Relaxed point defects in CoNiGa2 (Fm-3m)

Each is one defect in a periodic cell, named by the atoms that it adds and removes. Nearby atoms may have rearranged, and its site needn't be the most stable one. Unless it was free, the lattice is the bulk crystal's, which may come from another functional.

One interstitial H atom (Co8Ga16HNi8, net moment 10.7 μB), relaxed in r2SCAN with the lattice free:
33
Lattice="5.7776 0 -5.7776 0 -5.7767 5.7776 -5.7776 0 -5.7776" pbc="T T T"
Ga -1.483 -1.463 -7.214
Ga 1.395 -1.425 -7.208
Ni -0.041 -2.874 -5.772
Co 2.848 -2.893 -5.793
Co -0.041 -0.016 -5.772
Co 5.737 -0.016 -5.772
Ga -1.446 -4.338 -4.366
Ga 1.407 -4.333 -4.324
Ga 1.401 -1.463 -4.33
Ga 4.294 -1.463 -4.33
Ga -4.382 -1.425 -4.335
Ga -1.477 -1.425 -4.335
Ni -0.059 -5.772 -2.883
Co 2.848 -5.759 -2.883
H -2.93 -4.338 -2.883
Co -0.062 -2.893 -2.883
Ni 2.848 -2.908 -2.883
Co 5.758 -2.893 -2.883
Ni -2.93 -2.763 -2.883
Co 2.848 -0.098 -2.883
Ga -4.413 -4.338 -1.399
Ga -1.446 -4.338 -1.399
Ga 1.407 -4.333 -1.442
Ga 4.289 -4.333 -1.442
Ga 1.401 -1.463 -1.436
Ga -1.477 -1.425 -1.431
Ni -2.93 -5.772 -0.012
Ni 2.848 -5.772 0.024
Ni -0.041 -2.874 0.006
Co 2.848 -2.893 0.027
Ga 1.364 -4.338 1.411
Ga -1.489 -4.333 1.454
Ni -0.023 -5.772 2.895
